Relaxed structures from a DFT study of NiCp(NO) adsorbed on Ni-terminated δ-Ni2Si(100) (axes b < a < c)

They can include metastable forms and reference structures, such as a clean host or a free molecule. Learned potentials proposed many of the starting structures, and made any amorphous part.

A slab (C5H5NNi49OSi24), relaxed in rev-vdW-DF2 with the first 32 atoms held:
85
Lattice="10.2355 0 0 -0.551 10.2207 0 0 0 22.5" pbc="T T F"
Ni 0.311 1.679 6
Ni 7.85 4.234 6
Ni 5.154 6.789 6
Ni 2.457 9.344 6
Ni 4.737 0.949 6.646
Ni 2.041 3.504 6.646
Ni 9.58 6.059 6.646
Ni 6.883 8.614 6.646
Si 9.008 0.055 6.872
Si 6.311 2.61 6.872
Si 3.615 5.165 6.872
Si 0.918 7.72 6.872
Si 2.542 1.332 7.232
Si -0.155 3.887 7.232
Si 7.384 6.443 7.232
Si 4.687 8.998 7.232
Ni 8.507 2.226 7.459
Ni 5.81 4.782 7.459
Ni 3.114 7.337 7.459
Ni 0.417 9.892 7.459
Ni 6.777 0.401 8.104
Ni 4.081 2.956 8.104
Ni 1.384 5.511 8.104
Ni 8.923 8.067 8.104
Ni 0.762 2.154 8.508
Ni 8.3 4.709 8.508
Ni 5.604 7.264 8.508
Ni 2.907 9.819 8.508
Ni 9.268 0.329 9.154
Ni 6.571 2.884 9.154
Ni 3.874 5.439 9.154
Ni 1.178 7.994 9.154
Si 4.991 1.226 9.278
Si 9.839 6.335 9.348
Si 7.157 8.882 9.339
Si 2.297 3.788 9.361
Si 3.365 7.587 9.704
Si 8.751 2.463 9.789
Si 6.025 5.041 9.797
Si 0.647 10.132 9.796
Ni 2.765 1.587 9.912
Ni 0.099 4.149 9.935
Ni 7.61 6.689 9.942
Ni 4.939 9.245 9.872
Ni 9.337 8.531 10.546
Ni 7.218 0.797 10.582
Ni 4.462 3.415 10.574
Ni 1.896 6.029 10.613
Ni 7.877 4.257 11.038
Ni 2.481 9.255 11.011
Ni 0.377 1.718 11.057
Ni 5.036 6.842 11.127
Ni 4.679 0.907 11.468
Ni 2.066 3.494 11.616
Ni 9.536 6.009 11.567
Ni 6.882 8.599 11.585
Si 6.27 2.562 11.952
Si 0.824 7.625 12.143
Si 4.742 8.986 12.141
Ni 8.502 2.19 12.22
Ni 5.784 4.777 12.221
Si 2.519 1.336 12.252
Si -0.151 3.856 12.26
Si 3.539 5.129 12.319
Si 7.353 6.432 12.277
Ni 0.419 9.851 12.264
Si 8.386 10.19 12.322
Ni 3.057 7.37 12.736
Ni 1.315 5.479 12.93
Ni 8.901 8.003 12.902
Ni 6.658 0.482 13.009
Ni 4.174 2.887 12.993
Ni 3.005 9.804 13.438
N 2.765 8.212 14.335
C 6.369 1.628 14.796
C 5.333 2.687 14.779
C 4.071 2.068 14.944
C 5.718 0.386 14.977
C 4.258 0.606 15.041
H 5.559 3.727 15.02
H 7.408 1.834 15.058
H 3.171 2.566 15.309
H 5.641 9.695 15.344
O 2.526 7.885 15.461
H 3.698 0.082 15.826

A slab (C5H5NNi49OSi24), relaxed in rev-vdW-DF2 with the first 32 atoms held:
85
Lattice="10.2355 0 0 -0.551 10.2207 0 0 0 22.5" pbc="T T F"
Ni 0.311 1.679 6
Ni 7.85 4.234 6
Ni 5.154 6.789 6
Ni 2.457 9.344 6
Ni 4.737 0.949 6.646
Ni 2.041 3.504 6.646
Ni 9.58 6.059 6.646
Ni 6.883 8.614 6.646
Si 9.008 0.055 6.872
Si 6.311 2.61 6.872
Si 3.615 5.165 6.872
Si 0.918 7.72 6.872
Si 2.542 1.332 7.232
Si -0.155 3.887 7.232
Si 7.384 6.443 7.232
Si 4.687 8.998 7.232
Ni 8.507 2.226 7.459
Ni 5.81 4.782 7.459
Ni 3.114 7.337 7.459
Ni 0.417 9.892 7.459
Ni 6.777 0.401 8.104
Ni 4.081 2.956 8.104
Ni 1.384 5.511 8.104
Ni 8.923 8.067 8.104
Ni 0.762 2.154 8.508
Ni 8.3 4.709 8.508
Ni 5.604 7.264 8.508
Ni 2.907 9.819 8.508
Ni 9.268 0.329 9.154
Ni 6.571 2.884 9.154
Ni 3.874 5.439 9.154
Ni 1.178 7.994 9.154
Si 4.997 1.224 9.348
Si 2.315 3.772 9.339
Si 9.834 6.336 9.278
Si 7.139 8.899 9.361
Si 8.758 2.477 9.704
Si 6.039 5.021 9.796
Si 3.357 7.573 9.789
Si 0.631 10.151 9.797
Ni 2.768 1.578 9.942
Ni 0.097 4.135 9.871
Ni 7.607 6.698 9.912
Ni 4.941 9.26 9.935
Ni 4.495 3.42 10.545
Ni 7.289 0.919 10.613
Ni 1.825 5.907 10.583
Ni 9.305 8.525 10.575
Ni 7.873 4.145 11.011
Ni 2.483 9.367 11.039
Ni 0.192 1.73 11.127
Ni 5.219 6.828 11.057
Ni 9.52 6.018 11.468
Ni 4.692 0.898 11.567
Ni 2.039 3.488 11.585
Ni 6.909 8.604 11.617
Si 0.876 7.671 11.954
Si 6.216 2.514 12.142
Si -0.102 3.875 12.14
Ni 3.108 7.299 12.221
Ni 0.391 9.886 12.222
Si 8.932 0.018 12.32
Si 2.51 1.321 12.277
Ni 5.811 4.74 12.264
Si 3.542 5.078 12.324
Si 7.361 6.446 12.251
Si 4.69 8.966 12.26
Ni 8.449 2.26 12.737
Ni 6.708 0.369 12.93
Ni 4.058 2.892 12.902
Ni 1.262 5.591 13.011
Ni 9.016 7.997 12.994
Ni 8.396 4.693 13.437
N 8.153 3.102 14.335
C 0.971 6.728 14.799
C -0.059 7.793 14.781
C 8.911 7.182 14.945
C 0.312 5.49 14.98
C 9.09 5.719 15.043
H 0.174 8.832 15.021
H 2.01 6.927 15.065
H 0.781 4.575 15.344
H 8.014 7.685 15.31
O 7.907 2.777 15.46
H 8.524 5.196 15.824

A slab (C5H5NNi49OSi24), relaxed in rev-vdW-DF2 with the first 32 atoms held:
85
Lattice="10.2355 0 0 -0.551 10.2207 0 0 0 22.5" pbc="T T F"
Ni 0.311 1.679 6
Ni 7.85 4.234 6
Ni 5.154 6.789 6
Ni 2.457 9.344 6
Ni 4.737 0.949 6.646
Ni 2.041 3.504 6.646
Ni 9.58 6.059 6.646
Ni 6.883 8.614 6.646
Si 9.008 0.055 6.872
Si 6.311 2.61 6.872
Si 3.615 5.165 6.872
Si 0.918 7.72 6.872
Si 2.542 1.332 7.232
Si -0.155 3.887 7.232
Si 7.384 6.443 7.232
Si 4.687 8.998 7.232
Ni 8.507 2.226 7.459
Ni 5.81 4.782 7.459
Ni 3.114 7.337 7.459
Ni 0.417 9.892 7.459
Ni 6.777 0.401 8.104
Ni 4.081 2.956 8.104
Ni 1.384 5.511 8.104
Ni 8.923 8.067 8.104
Ni 0.762 2.154 8.508
Ni 8.3 4.709 8.508
Ni 5.604 7.264 8.508
Ni 2.907 9.819 8.508
Ni 9.268 0.329 9.154
Ni 6.571 2.884 9.154
Ni 3.874 5.439 9.154
Ni 1.178 7.994 9.154
Si 4.985 1.225 9.323
Si 9.85 6.323 9.33
Si 7.132 8.879 9.32
Si 2.296 3.775 9.364
Si 8.762 2.498 9.681
Si 6.053 5.022 9.791
Si 3.36 7.589 9.786
Si 0.645 10.142 9.796
Ni 2.769 1.575 9.946
Ni 7.629 6.685 9.91
Ni 4.935 9.268 9.941
Ni 0.085 4.139 9.958
Ni 4.462 3.424 10.516
Ni 1.831 5.95 10.529
Ni 7.224 0.944 10.61
Ni 9.357 8.48 10.554
Ni 5.229 6.861 11.035
Ni 0.23 1.739 11.064
Ni 7.901 4.095 11.114
Ni 2.481 9.384 11.06
Ni 4.74 0.921 11.556
Ni 2.006 3.45 11.604
Ni 9.536 6.013 11.555
Ni 6.883 8.617 11.556
Si 8.962 0.068 11.863
Si 6.301 2.564 12.09
Si 0.891 7.652 12.119
Ni 5.759 4.765 12.178
Si 7.367 6.386 12.225
Ni 3.129 7.301 12.216
Si 2.539 1.296 12.284
Si -0.181 3.852 12.287
Si 3.523 5.069 12.306
Si 4.7 9.007 12.286
Ni 0.381 9.882 12.259
Ni 8.578 2.175 12.859
Ni 4.088 2.896 12.86
Ni 1.332 5.491 12.872
Ni 6.742 0.431 13.045
Ni 8.925 7.947 12.965
Ni 8.438 9.966 14.103
H 7.016 3.474 14.553
C 7.536 2.525 14.688
N 8.897 8.345 14.708
C 6.852 1.255 14.97
C 8.902 2.398 15.055
H 5.788 1.213 15.217
H 9.607 3.222 15.153
C 7.833 0.412 15.64
C 9.092 1.092 15.656
O 9.021 7.83 15.78
H 9.968 0.809 16.24
H 7.025 9.751 16.227

A slab (C5H5NNi49OSi24), relaxed in rev-vdW-DF2 with the first 32 atoms held:
85
Lattice="10.2355 0 0 -0.551 10.2207 0 0 0 22.5" pbc="T T F"
Ni 0.311 1.679 6
Ni 7.85 4.234 6
Ni 5.154 6.789 6
Ni 2.457 9.344 6
Ni 4.737 0.949 6.646
Ni 2.041 3.504 6.646
Ni 9.58 6.059 6.646
Ni 6.883 8.614 6.646
Si 9.008 0.055 6.872
Si 6.311 2.61 6.872
Si 3.615 5.165 6.872
Si 0.918 7.72 6.872
Si 2.542 1.332 7.232
Si -0.155 3.887 7.232
Si 7.384 6.443 7.232
Si 4.687 8.998 7.232
Ni 8.507 2.226 7.459
Ni 5.81 4.782 7.459
Ni 3.114 7.337 7.459
Ni 0.417 9.892 7.459
Ni 6.777 0.401 8.104
Ni 4.081 2.956 8.104
Ni 1.384 5.511 8.104
Ni 8.923 8.067 8.104
Ni 0.762 2.154 8.508
Ni 8.3 4.709 8.508
Ni 5.604 7.264 8.508
Ni 2.907 9.819 8.508
Ni 9.268 0.329 9.154
Ni 6.571 2.884 9.154
Ni 3.874 5.439 9.154
Ni 1.178 7.994 9.154
Si 4.999 1.223 9.348
Si 9.842 6.328 9.278
Si 7.136 8.903 9.339
Si 2.311 3.775 9.362
Si 6.047 5.046 9.704
Si 8.734 2.469 9.796
Si 3.361 7.565 9.797
Si 0.64 10.149 9.789
Ni 2.79 1.6 9.935
Ni 0.088 4.125 9.912
Ni 7.618 6.708 9.871
Ni 4.921 9.237 9.942
Ni 7.219 0.84 10.546
Ni 4.57 3.496 10.613
Ni 1.821 5.917 10.575
Ni 9.295 8.529 10.581
Ni 7.76 4.254 11.011
Ni 2.479 9.373 11.038
Ni 0.347 1.747 11.057
Ni 5.213 6.675 11.127
Ni 9.541 5.999 11.468
Ni 4.69 0.902 11.567
Ni 2.029 3.53 11.617
Ni 6.868 8.613 11.585
Si 0.872 7.677 11.952
Si 6.221 2.511 12.142
Si 7.369 6.497 12.14
Ni 3.11 7.311 12.221
Ni 0.38 9.886 12.22
Si 2.511 1.335 12.261
Ni 8.466 2.227 12.264
Si -0.149 3.866 12.252
Si 3.583 5.089 12.319
Si 4.679 8.967 12.277
Si 8.375 10.201 12.321
Ni 5.847 4.727 12.736
Ni 6.715 0.376 12.902
Ni 4.053 2.886 12.93
Ni 1.31 5.603 12.993
Ni 9.009 7.953 13.008
Ni 8.28 4.807 13.438
N 6.704 4.48 14.335
C 1.045 6.754 14.779
C -0.07 7.729 14.794
C 0.498 5.46 14.944
C 9.264 5.565 15.04
H 2.071 7.039 15.019
C 8.963 7.01 14.976
H 0.077 8.778 15.057
H 1.046 4.59 15.311
H 8.025 7.432 15.341
O 6.39 4.224 15.461
H 8.771 4.977 15.826

A slab (C5H5NNi49OSi24), relaxed in rev-vdW-DF2 with the first 32 atoms held:
85
Lattice="10.2355 0 0 -0.551 10.2207 0 0 0 22.5" pbc="T T F"
Ni 0.311 1.679 6
Ni 7.85 4.234 6
Ni 5.154 6.789 6
Ni 2.457 9.344 6
Ni 4.737 0.949 6.646
Ni 2.041 3.504 6.646
Ni 9.58 6.059 6.646
Ni 6.883 8.614 6.646
Si 9.008 0.055 6.872
Si 6.311 2.61 6.872
Si 3.615 5.165 6.872
Si 0.918 7.72 6.872
Si 2.542 1.332 7.232
Si -0.155 3.887 7.232
Si 7.384 6.443 7.232
Si 4.687 8.998 7.232
Ni 8.507 2.226 7.459
Ni 5.81 4.782 7.459
Ni 3.114 7.337 7.459
Ni 0.417 9.892 7.459
Ni 6.777 0.401 8.104
Ni 4.081 2.956 8.104
Ni 1.384 5.511 8.104
Ni 8.923 8.067 8.104
Ni 0.762 2.154 8.508
Ni 8.3 4.709 8.508
Ni 5.604 7.264 8.508
Ni 2.907 9.819 8.508
Ni 9.268 0.329 9.154
Ni 6.571 2.884 9.154
Ni 3.874 5.439 9.154
Ni 1.178 7.994 9.154
Si 5.008 1.212 9.33
Si 2.29 3.769 9.319
Si 9.827 6.336 9.324
Si 7.138 8.885 9.364
Si 3.369 7.609 9.681
Si 8.753 2.478 9.786
Si 6.038 5.031 9.796
Si 0.66 10.133 9.791
Ni 2.786 1.574 9.911
Ni 0.094 4.158 9.941
Ni 7.611 6.685 9.946
Ni 4.927 9.249 9.958
Ni 7.224 0.84 10.529
Ni 9.305 8.534 10.516
Ni 4.515 3.369 10.554
Ni 1.831 6.055 10.611
Ni 0.387 1.751 11.035
Ni 7.874 4.274 11.06
Ni 5.073 6.85 11.064
Ni 2.508 9.206 11.113
Ni 4.694 0.903 11.555
Ni 2.041 3.507 11.556
Ni 9.584 6.031 11.557
Ni 6.848 8.561 11.604
Si 3.569 5.178 11.862
Si 6.285 2.542 12.118
Si 0.907 7.675 12.09
Si 2.526 1.277 12.226
Ni 8.522 2.191 12.216
Ni 0.366 9.876 12.178
Si -0.141 3.897 12.287
Ni 5.774 4.772 12.258
Si 7.382 6.406 12.284
Si 4.661 8.963 12.287
Si 8.366 10.18 12.306
Ni 6.725 0.381 12.872
Ni 3.184 7.286 12.857
Ni 8.931 8.007 12.86
Ni 4.084 2.839 12.965
Ni 1.351 5.54 13.047
Ni 3.607 4.861 14.102
H 1.6 8.573 14.551
N 4.066 3.24 14.707
C 2.133 7.631 14.686
C 1.467 6.354 14.976
C 3.503 7.523 15.045
H 4.196 8.357 15.142
H 0.405 6.3 15.228
C 2.462 5.526 15.645
C 3.713 6.22 15.648
O 4.199 2.727 15.779
H 2.219 4.645 16.239
H 4.596 5.95 16.227
